Relaxed crystal structures

FeNb3S6 (P6322), relaxed in PBE:
{"group": "P6_322", "cell": {"a": 5.761, "c": 11.654}, "sites": [["Fe", "2c", "1/3", "2/3", 0.25], ["Nb", "2a", 0, 0, 0], ["Nb", "4f", "1/3", "2/3", 0.5048], ["S", "12i", -0.0077, 0.3313, 0.6353]]}

FeNb2O6 (P42/mnm), relaxed in PBE:
{"group": "P4_2/mnm", "cell": {"a": 4.828, "c": 9.058}, "sites": [["Fe", "2a", 0, 0, 0], ["Nb", "4e", 0, 0, 0.3289], ["O", "4f", 0.309, 0.309, 0], ["O", "8j", 0.2932, 0.2932, 0.3244]]}

FeNbF6 (Fm-3m), relaxed in PBE:
{"group": "Fm-3m", "cell": {"a": 8.096}, "sites": [["Fe", "4a", 0, 0, 0], ["Nb", "4b", 0.5, 0.5, 0.5], ["F", "24e", 0.2551, 0, 0]]}

Cu2FeNbS4 (P-42m), relaxed in PBE:
{"group": "P-42m", "cell": {"a": 5.533, "c": 5.553}, "sites": [["Nb", "1a", 0, 0, 0], ["Fe", "1c", 0, 0, 0.5], ["Cu", "2e", 0.5, 0, 0], ["S", "4n", 0.2408, 0.2408, 0.2476]]}

Ca2FeNbO6 (P21/c), relaxed in PBE:
{"group": "P2_1/n", "cell": {"a": 5.458, "b": 5.614, "c": 7.792, "beta": 89.81}, "sites": [["Ca", "4e", 0.9879, 0.0506, 0.2487], ["Fe", "2c", 0.5, 0, 0.5], ["Nb", "2b", 0.5, 0, 0], ["O", "4e", 0.0906, 0.4723, 0.2522], ["O", "4e", 0.7003, 0.2915, 0.0489], ["O", "4e", 0.7065, 0.2977, 0.4536]]}

Na2FeNbO6 (P21/c), relaxed in PBE:
{"group": "P2_1/n", "cell": {"a": 5.348, "b": 5.361, "c": 7.591, "beta": 89.98}, "sites": [["Na", "4e", 0.9986, 0.0174, 0.2497], ["Fe", "2c", 0.5, 0, 0.5], ["Nb", "2b", 0.5, 0, 0], ["O", "4e", 0.0489, 0.4932, 0.2416], ["O", "4e", 0.725, 0.2907, 0.0251], ["O", "4e", 0.7074, 0.2747, 0.4756]]}

Na2FeNbO6 (R3), relaxed in PBE:
{"group": "R3", "cell": {"a": 5.19, "c": 15.817}, "sites": [["Na", "3a", 0, 0, 0.358], ["Na", "3a", 0, 0, 0.6397], ["Fe", "3a", 0, 0, 0.1541], ["Nb", "3a", 0, 0, 0.846], ["O", "9b", 0.3088, 0.0361, 0.2324], ["O", "9b", 0.6581, 0.9264, 0.7614]]}

Li2FeNbO6 (R3), relaxed in PBE:
{"group": "R3", "cell": {"a": 5.048, "c": 13.474}, "sites": [["Li", "3a", 0, 0, 0.283], ["Li", "3a", 0, 0, 0.781], ["Fe", "3a", 0, 0, -0.0022], ["Nb", "3a", 0, 0, 0.502], ["O", "9b", 0.0475, 0.3246, 0.0633], ["O", "9b", 0.6492, 0.9462, 0.5688]]}

Fe3Ti2Nb2O12 (C2/m), relaxed in PBE:
{"group": "I2/m", "cell": {"a": 7.545, "b": 7.564, "c": 7.54, "beta": 90.72}, "sites": [["Fe", "2b", 0, 0.5, 0], ["Fe", "2d", 0.5, 0, 0], ["Fe", "2c", 0.5, 0.5, 0], ["Ti", "4f", 0.25, 0.25, 0.75], ["Nb", "4e", 0.25, 0.25, 0.25], ["O", "8j", 0.9986, 0.3105, 0.1893], ["O", "8j", 0.31, 0.189, 0.9989], ["O", "4i", 0.1888, 0, 0.3077], ["O", "4i", 0.1894, 0, 0.6862]]}

Ag2FeNbO6 (R3), relaxed in PBE:
{"group": "R3", "cell": {"a": 5.19, "c": 16.29}, "sites": [["Ag", "3a", 0, 0, 0.361], ["Ag", "3a", 0, 0, 0.6415], ["Fe", "3a", 0, 0, 0.1552], ["Nb", "3a", 0, 0, 0.8431], ["O", "9b", 0.3089, 0.0325, 0.2292], ["O", "9b", 0.6582, 0.9347, 0.7631]]}
